Relaxed point defects in BaSrBiInS5 (Cmc21)

Each is one defect in a periodic cell, named by the atoms that it adds and removes. Nearby atoms may have rearranged, and its site needn't be the most stable one. Unless it was free, the lattice is the bulk crystal's, which may come from another functional.

One S vacancy (Ba6Bi6In6S29Sr6, charge +2), loosely relaxed in r2SCAN+rVV10:
53
Lattice="-6.1407 -9.0584 0 6.1407 -9.0584 0 0 0 12.6518" pbc="T T T"
S 0.002 -12.994 0.173
S -2.222 -3.888 0.276
S 2.213 -3.891 0.269
S -2.052 -9.956 1.569
S 2.058 -9.96 1.576
S 0.002 -1.003 1.655
Bi -2.038 -13.015 2.035
Bi 2.027 -13.017 2.04
Bi -0.006 -3.839 2.155
S 0.001 -6.636 2.427
S -4.092 -6.538 2.433
S 4.094 -6.535 2.433
In 0.002 -9.207 2.709
In -4.042 -9.982 3.045
In 4.047 -9.981 3.049
S -1.979 -3.332 3.994
S 1.984 -3.333 3.99
Sr 0.001 -15.886 4.804
Sr -2.061 -6.695 4.816
Sr 2.063 -6.696 4.815
S 0 -9.065 5.102
S -4.073 -8.891 5.183
S 4.079 -8.89 5.187
Ba 0.002 -2.032 6.342
S -1.975 -14.168 6.399
S 1.984 -14.163 6.395
Ba -2.097 -11.034 6.418
Ba 2.097 -11.028 6.423
S 0.007 -5.204 6.495
S 0.006 -17.274 7.924
S -2.034 -8.199 7.958
S 2.046 -8.193 7.961
Bi 0.01 -14.203 8.347
Bi -2.058 -5.15 8.364
Bi 2.07 -5.145 8.365
S 0 -11.606 8.743
S -4.107 -11.621 8.776
S 4.11 -11.628 8.776
In -4.102 -8.124 9.353
In 0.004 -8.085 9.373
In 4.115 -8.118 9.354
S -2.044 -14.799 10.309
S 2.059 -14.802 10.308
S 0.003 -5.669 10.316
Sr -2.017 -11.43 11.031
Sr 2.021 -11.429 11.031
Sr 0.002 -2.388 11.038
S -4.109 -9.28 11.473
S 4.107 -9.28 11.472
S 0 -9.229 11.5
Ba -2.09 -7.074 12.609
Ba 2.09 -7.073 12.609
Ba 0.001 -16.161 12.65

One S vacancy (Ba6Bi6In6S29Sr6, charge -2), loosely relaxed in r2SCAN+rVV10:
53
Lattice="-6.1407 -9.0584 0 6.1407 -9.0584 0 0 0 12.6518" pbc="T T T"
S 2.038 -3.865 0.145
S -0.044 -12.906 0.188
S -1.986 -3.877 0.201
S 0.021 -0.802 1.641
S 2.046 -9.853 1.656
S -2.108 -9.847 1.669
Bi -2.07 -12.923 2.026
Bi 2.047 -12.937 2.03
Bi -0.004 -3.908 2.053
S -4.087 -6.464 2.409
S 0.004 -6.494 2.413
S 4.074 -6.461 2.403
In -0.025 -9.974 3.027
In 4.113 -9.951 3.047
In -4.13 -9.972 3.122
S 0.012 -12.361 3.996
S -2.058 -3.27 4.003
S 2.059 -3.281 4.066
Sr -0.001 -15.611 4.67
Sr -2.046 -6.688 4.793
Sr 2.041 -6.685 4.788
S -0.025 -8.878 5.168
S 4.152 -8.826 5.19
S -4.168 -8.817 5.25
S 2.097 -14.184 6.45
Ba -2.059 -11.103 6.396
Ba 2.048 -11.021 6.378
Ba -0.016 -2.051 6.4
S -2.002 -14.314 6.518
S 0.01 -5.204 6.482
S -2.137 -8.268 7.995
S 1.991 -8.211 7.982
Bi -2.059 -5.254 8.419
Bi 2.131 -5.334 8.42
Bi 0.144 -14.349 8.511
S -4.114 -11.706 8.747
S 4.115 -11.682 8.745
S -0.004 -11.536 8.742
In 4.464 -8.616 9.039
In -4.497 -7.942 9.108
In -0.057 -8.304 9.325
S -1.95 -14.88 10.276
S -0.003 -5.838 10.319
S 2.126 -14.442 10.486
Sr -2.085 -11.398 10.965
Sr 2.063 -11.4 11.033
Sr 0.004 -2.298 11.058
S -4.13 -9.135 11.326
S 4.071 -9.264 11.541
S -0.033 -9.283 11.558
Ba 2.068 -7.078 12.54
Ba -0.022 -16.111 12.578
Ba -2.07 -7.058 12.576

One S vacancy (Ba6Bi6In6S29Sr6, charge +1, atomic moments summing to 0.5 μB), relaxed in r2SCAN+rVV10:
53
Lattice="-6.1407 -9.0584 0 6.1407 -9.0584 0 0 0 12.6518" pbc="T T T"
Ba 0.001 -16.179 0.014
S 0.002 -13.012 0.126
S 2.086 -3.857 0.296
S -2.09 -3.849 0.301
S -2.055 -9.931 1.56
S 2.06 -9.938 1.566
S 0.003 -0.984 1.687
Bi -1.886 -12.977 2.094
Bi 1.88 -12.983 2.101
Bi -0.004 -3.83 2.057
S 0.002 -6.631 2.419
S -4.101 -6.521 2.422
S 4.105 -6.516 2.421
In 0.003 -9.219 2.715
In -4.03 -10.03 3.064
In 4.036 -10.033 3.066
S -2.087 -3.329 4.029
S 2.09 -3.328 4.027
Sr 0.001 -15.846 4.742
Sr -2.069 -6.669 4.774
Sr 2.07 -6.668 4.772
S 0.001 -9.031 5.108
S -4.072 -8.873 5.178
S 4.077 -8.872 5.177
Ba 0.002 -2.033 6.306
S -1.975 -14.198 6.433
S 1.979 -14.192 6.428
Ba -2.08 -11.053 6.382
Ba 2.083 -11.046 6.387
S 0.007 -5.204 6.477
S 0.005 -17.282 7.936
S -2.039 -8.22 7.952
S 2.049 -8.212 7.954
Bi 0.008 -14.211 8.359
Bi -2.051 -5.161 8.357
Bi 2.063 -5.154 8.358
S -4.101 -11.628 8.757
S 0.001 -11.614 8.759
S 4.105 -11.636 8.758
In -4.098 -8.132 9.355
In 0.003 -8.123 9.366
In 4.108 -8.126 9.357
S -2.064 -14.801 10.32
S 2.075 -14.803 10.318
S 0 -5.713 10.294
Sr 0.002 -2.411 11.048
Sr -2.044 -11.446 11.064
Sr 2.048 -11.447 11.066
S -4.104 -9.277 11.478
S 4.103 -9.276 11.476
S 0 -9.243 11.504
Ba -2.081 -7.034 12.617
Ba 2.082 -7.036 12.617

One S vacancy (Ba6Bi6In6S29Sr6, charge -1, atomic moments summing to 0.7 μB), relaxed in r2SCAN+rVV10:
53
Lattice="-6.1407 -9.0584 0 6.1407 -9.0584 0 0 0 12.6518" pbc="T T T"
S -0.015 -12.917 0.183
S -2.026 -3.885 0.179
S 2.039 -3.88 0.165
S 0.004 -0.807 1.648
S -2.074 -9.864 1.663
S 2.059 -9.865 1.665
Bi -2.065 -12.931 2.036
Bi 2.049 -12.935 2.034
Bi -0.004 -3.905 2.052
S -4.08 -6.473 2.402
S -0.003 -6.494 2.412
S 4.077 -6.473 2.401
In -0.007 -9.983 3.042
In -4.118 -9.962 3.09
In 4.114 -9.956 3.077
S 0.004 -12.369 4.011
S -2.049 -3.283 4.022
S 2.049 -3.283 4.039
Sr -0.001 -15.63 4.642
Sr -2.046 -6.681 4.76
Sr 2.042 -6.679 4.757
S -0.005 -8.865 5.174
S -4.152 -8.823 5.228
S 4.152 -8.822 5.217
Ba -2.053 -11.058 6.366
Ba 2.053 -11.044 6.362
Ba -0.001 -2.035 6.38
S -2.034 -14.254 6.48
S 2.064 -14.227 6.473
S 0.004 -5.191 6.488
S -2.069 -8.214 7.994
S 2.036 -8.219 7.983
Bi 0.021 -14.309 8.431
Bi -2.072 -5.227 8.387
Bi 2.099 -5.25 8.397
S -4.099 -11.663 8.744
S -0.003 -11.713 8.742
S 4.112 -11.627 8.743
In 4.391 -8.328 9.176
In -4.427 -8.144 9.171
In -0.011 -8.146 9.349
S -2.014 -14.802 10.318
S 0.007 -5.759 10.334
S 2.054 -14.689 10.359
Sr 2.07 -11.454 11.021
Sr -2.078 -11.43 11.01
Sr 0.003 -2.328 11.074
S -4.102 -9.214 11.434
S -0.006 -9.297 11.484
S 4.073 -9.252 11.504
Ba -0.005 -16.12 12.602
Ba -2.067 -7.077 12.58
Ba 2.058 -7.078 12.582

One Ba vacancy (Ba5Bi6In6S30Sr6, charge -2), relaxed in r2SCAN+rVV10:
53
Lattice="-6.1407 -9.0584 0 6.1407 -9.0584 0 0 0 12.6518" pbc="T T T"
Ba -2.213 -7.062 0.03
Ba 2.22 -7.063 0.031
S 0.001 -12.991 0.133
S -2.05 -3.883 0.157
S 2.048 -3.885 0.155
S 0.003 -0.848 1.592
S -2.056 -9.856 1.655
S 2.06 -9.859 1.654
Bi -2.002 -12.992 2.009
Bi 2.003 -12.995 2.011
Bi -0.003 -3.879 2.033
S 0.003 -6.504 2.374
S -4.076 -6.46 2.503
S 4.08 -6.458 2.503
In -4.128 -9.988 3.023
In 0.002 -9.955 3.033
In 4.131 -9.986 3.021
S 0.001 -12.336 4
S -2.044 -3.296 4.006
S 2.045 -3.297 4.004
Sr 0.002 -15.725 4.672
Sr -2.043 -6.653 4.698
Sr 2.045 -6.648 4.697
S -4.094 -8.858 5.166
S 4.101 -8.856 5.165
S 0.005 -8.849 5.182
Ba -2.049 -11.065 6.306
Ba 2.056 -11.064 6.307
Ba 0.003 -2.017 6.303
S 0.004 -5.187 6.408
S -2.012 -14.24 6.461
S 2.023 -14.24 6.46
S 0.007 -17.297 7.997
S -2.05 -8.257 7.993
S 2.067 -8.255 7.993
Bi 0.012 -14.246 8.371
Bi -2.049 -5.19 8.354
Bi 2.067 -5.188 8.352
S -4.093 -11.651 8.712
S 4.098 -11.654 8.711
S 0.003 -11.636 8.719
In -4.107 -8.117 9.439
In 0.009 -8.126 9.394
In 4.123 -8.113 9.442
S -2.099 -14.757 10.264
S 2.11 -14.761 10.265
S 0.004 -5.736 10.303
Sr -2.026 -11.463 11.037
Sr 2.03 -11.464 11.035
Sr 0.002 -2.346 11.05
S -4.05 -9.338 11.483
S 4.048 -9.34 11.481
S 0 -9.242 11.525

One Sr vacancy (Ba6Bi6In6S30Sr5, charge -2), relaxed in r2SCAN+rVV10:
53
Lattice="-6.1407 -9.0584 0 6.1407 -9.0584 0 0 0 12.6518" pbc="T T T"
Ba 0.001 -16.115 0.054
S -2.054 -3.852 0.144
S 2.05 -3.853 0.146
S -0.001 -12.94 0.162
S -2.054 -9.863 1.643
S 2.052 -9.864 1.645
S 0 -0.842 1.66
Bi -0.006 -3.888 2.038
Bi -2.043 -12.998 2.064
Bi 2.036 -13 2.064
S -4.033 -6.504 2.32
S 4.035 -6.501 2.323
S 0.001 -6.481 2.399
In -0.002 -9.972 3.056
In -4.091 -9.942 3.079
In 4.089 -9.942 3.079
S 0.001 -12.316 4.01
S -2.035 -3.329 3.978
S 2.034 -3.328 3.978
Sr -2.144 -6.674 4.679
Sr 2.14 -6.671 4.681
S -4.038 -8.892 5.223
S 4.037 -8.891 5.221
S 0.001 -8.791 5.169
Ba -2.033 -11.048 6.321
Ba 2.034 -11.046 6.325
Ba 0.002 -1.96 6.286
S -2.131 -14.199 6.502
S 2.141 -14.192 6.497
S 0.001 -5.168 6.497
S 0.005 -17.344 8.009
S -2.039 -8.232 7.998
S 2.049 -8.229 7.998
Bi 0.012 -14.302 8.216
Bi -2.066 -5.141 8.341
Bi 2.08 -5.138 8.34
S -0.001 -11.702 8.735
S -4.101 -11.599 8.75
S 4.104 -11.602 8.75
In -4.095 -8.14 9.396
In 0.005 -8.093 9.4
In 4.105 -8.139 9.398
S -1.992 -14.817 10.314
S 1.999 -14.818 10.318
S 0.004 -5.764 10.403
Sr -2.041 -11.481 11.04
Sr 2.043 -11.481 11.037
Sr 0.001 -2.379 11.053
S -4.083 -9.276 11.522
S -0.002 -9.306 11.49
S 4.08 -9.277 11.524
Ba -2.037 -7.042 12.629
Ba 2.04 -7.043 12.629

One Bi vacancy (Ba6Bi5In6S30Sr6, charge -3), relaxed in r2SCAN+rVV10:
53
Lattice="-6.1407 -9.0584 0 6.1407 -9.0584 0 0 0 12.6518" pbc="T T T"
S -2.054 -3.85 0.14
S 2.056 -3.848 0.142
S -0.001 -12.925 0.18
S 0.004 -0.791 1.605
S -2.057 -9.856 1.657
S 2.06 -9.856 1.656
Bi -2.05 -12.968 2.041
Bi 2.052 -12.967 2.039
Bi -0.001 -3.874 2.011
S -4.108 -6.479 2.424
S 0.003 -6.459 2.4
S 4.115 -6.481 2.424
In -4.113 -9.953 3.044
In 0.001 -9.987 3.049
In 4.117 -9.953 3.041
S 0.003 -12.368 4.004
S -2.014 -3.279 3.963
S 2.015 -3.281 3.963
Sr -2.047 -6.667 4.736
Sr 2.053 -6.668 4.734
Sr 0.004 -15.647 5.128
S -4.088 -8.873 5.187
S 0.005 -8.868 5.179
S 4.101 -8.873 5.184
S -2.21 -14.253 6.444
S 2.218 -14.254 6.448
Ba -2.036 -11.132 6.398
Ba 2.045 -11.13 6.396
Ba 0.005 -2.049 6.351
S 0.004 -5.217 6.469
S 0.005 -17.333 7.914
S -2.111 -8.21 7.965
S 2.124 -8.218 7.969
Bi -2.072 -5.259 8.365
Bi 2.086 -5.261 8.363
S -4.11 -11.673 8.735
S 4.117 -11.669 8.733
S 0.002 -11.184 8.734
In 0.004 -8.555 9.315
In -4.171 -7.956 9.347
In 4.182 -7.964 9.351
S 0.008 -5.967 10.318
S -2.078 -14.77 10.401
S 2.086 -14.765 10.403
Sr -2.019 -11.485 10.945
Sr 2.023 -11.486 10.938
Sr 0.003 -2.389 10.975
S -4.1 -9.266 11.422
S 4.102 -9.268 11.428
S 0 -9.298 11.658
Ba 0.003 -16.084 12.595
Ba -2.047 -7.049 12.569
Ba 2.051 -7.048 12.571

One Bi vacancy (Ba6Bi5In6S30Sr6, charge -2, atomic moments summing to 0.6 μB), loosely relaxed in r2SCAN+rVV10:
53
Lattice="-6.1407 -9.0584 0 6.1407 -9.0584 0 0 0 12.6518" pbc="T T T"
S -2.046 -3.86 0.143
S 2.047 -3.86 0.142
S 0.001 -12.943 0.168
S 0.004 -0.8 1.599
S -2.049 -9.871 1.656
S 2.053 -9.869 1.661
Bi -2.059 -12.968 2.043
Bi 2.061 -12.971 2.042
Bi 0.002 -3.872 2.019
S -4.117 -6.486 2.425
S 0.002 -6.46 2.399
S 4.133 -6.484 2.427
In -4.111 -9.957 3.037
In 4.117 -9.957 3.038
In 0 -9.998 3.06
S -0.002 -12.392 4.019
S -2.017 -3.285 3.968
S 2.021 -3.283 3.969
Sr -2.046 -6.68 4.714
Sr 2.048 -6.688 4.7
Sr 0.005 -15.652 5.129
S -4.093 -8.867 5.18
S 0.004 -8.871 5.186
S 4.103 -8.867 5.181
Ba 0.003 -2.019 6.339
Ba -2.041 -11.104 6.398
Ba 2.046 -11.113 6.394
S 2.249 -14.251 6.478
S -2.255 -14.246 6.465
S 0.011 -5.192 6.456
S 0.007 -17.318 7.923
S -2.102 -8.18 7.954
S 2.112 -8.188 7.961
Bi 2.052 -5.256 8.361
Bi -2.047 -5.237 8.364
S 4.123 -11.671 8.748
S 0 -11.204 8.741
S -4.125 -11.703 8.752
In 0 -8.604 9.294
In -4.158 -7.953 9.343
In 4.17 -7.978 9.347
S -2.15 -14.755 10.349
S 0.03 -5.991 10.276
S 2.159 -14.744 10.37
Sr -2.018 -11.479 10.968
Sr 2.023 -11.48 10.963
Sr 0.001 -2.367 11.016
S -4.096 -9.255 11.415
S 4.097 -9.256 11.43
S 0.001 -9.277 11.65
Ba 0.006 -16.089 12.597
Ba -2.052 -7.054 12.596
Ba 2.063 -7.054 12.601

One In vacancy (Ba6Bi6In5S30Sr6, charge -3), relaxed in r2SCAN+rVV10:
53
Lattice="-6.1407 -9.0584 0 6.1407 -9.0584 0 0 0 12.6518" pbc="T T T"
Ba 0 -16.075 0.06
Ba -2.041 -7.128 0.092
Ba 2.041 -7.127 0.09
S -2.014 -3.922 0.134
S 2.007 -3.921 0.132
S -0.002 -12.915 0.166
S -0.002 -0.821 1.601
S -2.03 -9.981 1.68
S 2.027 -9.977 1.688
Bi -0.003 -3.883 1.999
Bi -1.954 -12.771 2.158
Bi 1.944 -12.768 2.158
S -4.073 -6.489 2.403
S 0.001 -6.461 2.427
S 4.071 -6.489 2.403
In -4.065 -9.929 2.961
In 4.064 -9.934 2.965
S -2.043 -3.283 4.01
S 2.042 -3.28 4.008
S -0.003 -12.696 4.08
Sr -0.001 -15.692 4.626
Sr -1.992 -6.833 4.706
Sr 1.992 -6.835 4.707
S -4.148 -8.862 5.153
S 4.152 -8.862 5.155
S 0.002 -8.876 5.266
Ba -1.982 -10.999 6.161
Ba 1.986 -10.999 6.166
Ba 0.002 -1.999 6.291
S -2.08 -14.233 6.494
S 2.089 -14.233 6.494
S 0.006 -5.155 6.49
S -2.081 -8.229 7.938
S 2.089 -8.231 7.938
S 0.004 -17.279 7.953
Bi 0.004 -14.184 8.348
Bi -2.046 -5.146 8.358
Bi 2.057 -5.145 8.358
S -4.075 -11.615 8.736
S -0.001 -11.614 8.746
S 4.074 -11.614 8.734
In 0.003 -8.151 9.295
In -4.102 -8.104 9.367
In 4.109 -8.104 9.367
S -2.02 -14.791 10.34
S 2.032 -14.791 10.339
S 0.007 -5.805 10.325
Sr -0.002 -2.423 11.056
Sr -2.075 -11.422 11.16
Sr 2.072 -11.425 11.155
S -0.004 -9.271 11.443
S -4.133 -9.247 11.484
S 4.123 -9.249 11.484

One In vacancy (Ba6Bi6In5S30Sr6, charge -2, atomic moments summing to 0.6 μB), relaxed in r2SCAN+rVV10:
53
Lattice="-6.1407 -9.0584 0 6.1407 -9.0584 0 0 0 12.6518" pbc="T T T"
Ba 0 -16.087 0.045
Ba -2.048 -7.125 0.102
Ba 2.047 -7.123 0.1
S -2.024 -3.91 0.142
S 2.017 -3.908 0.144
S -0.001 -12.917 0.163
S -0.002 -0.815 1.619
S -1.989 -9.939 1.77
S 1.983 -9.933 1.785
Bi -0.005 -3.87 1.993
Bi -1.951 -12.755 2.151
Bi 1.942 -12.751 2.151
S -4.097 -6.468 2.395
S 0 -6.46 2.439
S 4.096 -6.471 2.393
In -4.066 -9.916 2.98
In 4.065 -9.918 2.984
S -2.039 -3.287 4.01
S 2.04 -3.287 4.008
S -0.002 -12.644 4.097
Sr 0 -15.686 4.635
Sr -2.075 -6.687 4.642
Sr 2.076 -6.687 4.64
S 0.006 -8.844 5.13
S -4.116 -8.852 5.171
S 4.122 -8.851 5.173
Ba -2.038 -11.078 6.193
Ba 2.044 -11.079 6.193
Ba 0.003 -2.012 6.276
S -2.074 -14.251 6.504
S 2.083 -14.253 6.505
S 0.003 -5.216 6.473
S 0.002 -17.293 7.93
S -2.023 -8.26 7.934
S 2.027 -8.264 7.934
Bi 0.004 -14.201 8.358
Bi -2.04 -5.165 8.366
Bi 2.05 -5.167 8.365
S -4.084 -11.633 8.722
S 0 -11.618 8.719
S 4.083 -11.631 8.721
In -4.093 -8.132 9.336
In 4.097 -8.134 9.337
In 0.002 -8.143 9.379
S -2.037 -14.827 10.322
S 2.045 -14.825 10.322
S 0.007 -5.787 10.347
Sr -2.069 -11.437 11.137
Sr 2.066 -11.439 11.133
Sr -0.002 -2.426 11.052
S -4.114 -9.261 11.463
S -0.003 -9.286 11.5
S 4.106 -9.261 11.464

One interstitial S atom (Ba6Bi6In6S31Sr6, charge -2), loosely relaxed in r2SCAN+rVV10:
55
Lattice="-6.1407 -9.0584 0 6.1407 -9.0584 0 0 0 12.6518" pbc="T T T"
Ba 0.041 -16.201 0.077
S 0.1 -13.106 0.106
Ba 2.013 -7.143 0.072
Ba -2.044 -6.939 0.05
S 1.933 -4.052 0.095
S -2.053 -3.824 0.207
S -2.056 -10.807 1.2
S 1.94 -9.867 1.697
S 0.12 -0.823 1.691
Bi -2.052 -13.162 2.003
Bi 1.989 -12.827 2.106
Bi 0.071 -3.776 2.106
S 1.854 -15.347 2.531
S 4.101 -7.02 2.465
S 0.209 -6.299 2.52
S -2.04 -8.275 2.701
In -3.873 -9.922 2.98
In -0.212 -9.919 2.988
In 4.101 -9.681 3.025
S -0.133 -12.333 3.977
S 2.169 -3.283 3.985
S -2.046 -3.164 4.005
Sr -0.021 -15.812 4.785
Sr 2.068 -6.759 4.787
Sr -2.048 -6.647 4.929
S -4.204 -8.927 5.29
S 0.116 -8.923 5.303
S 4.096 -8.899 5.359
Ba 2.057 -11.087 6.313
Ba -2.046 -11.029 6.322
Ba -0.005 -2.028 6.31
S -2.045 -14.226 6.535
S 1.997 -14.233 6.533
S 0.053 -5.174 6.537
S -0.009 -17.315 8.025
S 2.064 -8.254 8.023
S -2.044 -8.227 7.956
Bi -0.001 -14.234 8.405
Bi -2.042 -5.152 8.425
Bi 2.059 -5.173 8.409
S -4.1 -11.645 8.774
S 0.005 -11.647 8.772
S 4.094 -11.637 8.804
In -4.076 -8.153 9.384
In -0.011 -8.156 9.381
In 4.097 -8.147 9.438
S 2.082 -14.827 10.335
S -0.034 -5.769 10.332
S -2.041 -14.832 10.4
Sr -2.047 -11.579 11.06
Sr 2.033 -11.459 11.121
Sr 0.012 -2.395 11.123
S -4.042 -9.277 11.505
S -0.053 -9.278 11.504
S 4.092 -9.297 11.555

One interstitial S atom (Ba6Bi6In6S31Sr6, charge -1, atomic moments summing to 0.7 μB), loosely relaxed in r2SCAN+rVV10:
55
Lattice="-6.1407 -9.0584 0 6.1407 -9.0584 0 0 0 12.6518" pbc="T T T"
Ba 0.039 -16.172 0.06
Ba 2.012 -7.118 0.055
S 0.035 -13.061 0.168
S 1.997 -4.013 0.162
S -2.051 -3.791 0.209
S -2.085 -10.732 1.31
S 1.964 -9.856 1.677
S 0.091 -0.805 1.681
Bi -2.06 -13.188 2.095
Bi 2.017 -12.841 2.119
Bi 0.029 -3.786 2.116
S -2.021 -8.409 2.483
S 4.098 -6.936 2.467
S -4.19 -6.319 2.523
S 0.105 -6.323 2.513
In -3.976 -9.979 3.042
In 4.096 -9.702 3.033
In -0.105 -9.964 3.05
S -0.088 -12.363 4.022
S 2.12 -3.326 4.035
S -2.048 -3.16 4.002
Sr 0 -15.8 4.789
Sr 2.05 -6.739 4.789
Sr -2.045 -6.725 4.853
S -4.164 -8.926 5.273
S 0.085 -8.918 5.292
S 4.098 -8.88 5.333
Ba 2.066 -11.09 6.34
Ba -0.011 -2.034 6.338
Ba -2.044 -11.058 6.359
S -2.041 -14.239 6.517
S 2.037 -14.248 6.515
S 0.015 -5.189 6.52
S -0.003 -17.312 8.011
S 2.062 -8.253 8.017
S -2.043 -8.227 7.969
Bi 0.002 -14.235 8.392
Bi -2.042 -5.156 8.402
Bi 2.059 -5.175 8.392
S -4.095 -11.645 8.779
S 0.004 -11.647 8.779
S 4.095 -11.638 8.804
In -4.083 -8.151 9.387
In -0.003 -8.154 9.386
In 4.101 -8.146 9.427
S 2.048 -14.81 10.33
S 0.005 -5.753 10.327
S -2.041 -14.824 10.369
Sr -2.046 -11.547 11.071
Sr 2.027 -11.453 11.115
Sr 0.021 -2.395 11.114
S -4.045 -9.266 11.517
S -0.056 -9.267 11.519
S 4.095 -9.287 11.549
Ba -2.044 -6.877 12.578

One interstitial Ba atom (Ba7Bi6In6S30Sr6, charge +2), loosely relaxed in r2SCAN+rVV10:
55
Lattice="-6.1407 -9.0584 0 6.1407 -9.0584 0 0 0 12.6518" pbc="T T T"
S 0.054 -12.882 0.009
S 2.041 -3.864 -0.001
S -2.109 -3.823 0.011
S -2.056 -9.774 1.624
S 2.044 -9.788 1.592
S 0 -0.722 1.63
Bi -1.984 -12.807 1.809
Bi -0.073 -3.752 1.808
Bi 2.039 -12.914 1.922
S -0.213 -6.383 2.099
S 4.299 -6.376 2.11
S -4.097 -6.433 2.347
In 0.013 -9.959 2.965
In 4.069 -9.965 2.973
In -4.097 -9.852 3.01
S 2.046 -3.201 3.843
S -0.032 -12.349 3.896
Ba 2.039 -6.224 3.938
S -2.02 -3.296 3.9
Sr 0.003 -15.703 4.581
Sr -2.064 -6.645 4.579
S 0.033 -8.809 5.099
S 4.052 -8.818 5.109
S -4.099 -8.805 5.177
Ba 2.045 -11.317 6.226
Ba -2.05 -11.096 6.184
Ba 0 -2.039 6.186
S 2.044 -14.359 6.411
S -2.17 -14.344 6.456
S 0.118 -5.282 6.455
Sr 2.039 -7.577 6.684
S -0.031 -17.384 7.919
S -2.015 -8.333 7.92
Bi -0.006 -14.296 8.288
Bi -2.031 -5.241 8.291
Bi 2.051 -4.961 8.52
S -0.079 -11.731 8.617
S 4.158 -11.738 8.629
S -4.098 -11.533 8.675
S 2.056 -9.173 8.763
In -4.093 -8.157 9.279
In -0.157 -8.219 9.523
In 4.258 -8.211 9.526
S 2.045 -14.81 10.176
S -2.018 -14.842 10.28
S -0.032 -5.785 10.275
Sr 2.045 -11.333 10.907
Sr -2.036 -11.406 10.964
Sr -0.018 -2.348 10.964
S -4.1 -9.287 11.407
S -0.119 -9.282 11.659
S 4.205 -9.279 11.66
Ba 0.108 -16.082 12.536
Ba 2.043 -7.062 12.501
Ba -2.162 -7.018 12.526

One interstitial Sr atom (Ba6Bi6In6S30Sr7, charge +2), loosely relaxed in r2SCAN+rVV10:
55
Lattice="-6.1407 -9.0584 0 6.1407 -9.0584 0 0 0 12.6518" pbc="T T T"
S -0.148 -12.84 0.162
S -2.05 -3.775 0.163
S 2.175 -3.795 0.157
Sr -2.073 -10.548 0.345
S 2.011 -9.794 1.678
S 0.03 -0.739 1.678
Bi 2.042 -12.887 2.042
Bi 0 -3.831 2.036
Bi -2.051 -13.147 2.252
S 4.092 -6.577 2.422
S -4.164 -6.386 2.375
S 0.072 -6.39 2.361
S -2.059 -8.976 2.47
In 4.09 -9.978 3.036
In -4.252 -9.922 3.276
In 0.138 -9.923 3.267
S -2.053 -3.333 3.924
S 0.02 -12.354 4.017
S 2.017 -3.289 4.023
Sr -2.049 -6.802 4.641
Sr 0.007 -15.789 4.709
Sr 2.031 -6.735 4.707
S 4.095 -8.868 5.173
S 0.104 -8.851 5.402
S -4.203 -8.85 5.407
Ba -2.046 -11.072 6.289
Ba 2.115 -11.115 6.326
Ba -0.071 -2.059 6.338
S -2.05 -14.281 6.396
S 2.101 -14.298 6.411
S -0.052 -5.237 6.409
S -2.051 -8.277 7.95
S 0 -17.419 8.032
S 2.05 -8.364 8.033
Bi 0.067 -14.389 8.206
Bi 1.986 -5.334 8.212
Bi -2.041 -5.211 8.325
S -4.176 -11.762 8.613
S 0.087 -11.761 8.605
S 4.089 -11.674 8.758
In 4.096 -8.349 9.413
In -4.059 -8.17 9.361
In -0.037 -8.175 9.353
S -2.051 -14.973 10.231
S 2.02 -14.831 10.286
S 0.024 -5.781 10.289
Sr -2.038 -12.161 10.425
Sr 2.032 -11.49 10.997
Sr 0.008 -2.432 10.99
S -4.083 -9.296 11.495
S -0.049 -9.316 11.479
S 4.087 -9.341 11.601
Ba -0.006 -16.097 12.582
Ba 2.042 -7.051 12.583
Ba -2.053 -6.814 12.614

One interstitial Bi atom (Ba6Bi7In6S30Sr6, charge +5), loosely relaxed in r2SCAN+rVV10:
55
Lattice="-6.1407 -9.0584 0 6.1407 -9.0584 0 0 0 12.6518" pbc="T T T"
Ba -2.014 -7.032 0.038
S -2.083 -3.842 0.107
S 0.104 -12.868 0.186
S 2.021 -3.82 0.156
S 0.148 -0.782 1.449
S 2.022 -9.989 1.47
S -1.93 -9.888 1.709
Bi -1.974 -12.601 1.914
Bi -0.036 -3.662 1.896
Bi 2.104 -12.9 1.989
In 4.14 -9.113 2.331
S 4.236 -6.635 2.365
S -4.004 -6.54 2.443
S -0.036 -6.341 2.42
In -4.088 -9.462 2.996
In 0.179 -9.981 3.073
S -4.09 -11.906 3.849
S -0.034 -12.39 3.967
Sr 2.178 -5.526 4.036
S 4.128 -11.933 4.225
Sr 0.126 -15.565 4.68
S 4.039 -9.89 4.704
Sr -1.992 -6.77 4.792
S -0.052 -9.028 5.295
S -4.141 -8.76 5.29
Bi 2.066 -7.73 6.156
Ba -2.101 -11.187 6.325
Ba 1.926 -11.414 6.447
S 0.394 -5.672 6.441
Ba 0.161 -2.11 6.403
S -2.129 -14.516 6.476
S 2.093 -14.382 6.52
S -0.028 -17.385 7.93
S -2.032 -8.295 7.877
Bi 0.034 -14.304 8.39
S 2.063 -8.71 8.434
Bi -2.075 -5.181 8.434
S 4.132 -11.679 8.715
Bi 2.141 -5.173 8.654
S -0.087 -11.754 8.756
S -4.057 -11.712 8.81
In -4.065 -8.185 9.277
In -0.219 -8.123 9.49
In 4.308 -8.134 9.551
S 2.143 -14.787 10.217
S -0.016 -5.732 10.34
S -1.934 -14.802 10.411
Sr -2.03 -11.388 11.018
Sr 2.056 -11.365 10.961
Sr 0.009 -2.311 11.023
S -4.043 -9.228 11.432
S -0.025 -9.27 11.56
S 4.113 -9.248 11.649
Ba 0.154 -16.048 12.603
Ba 1.996 -7.011 12.608
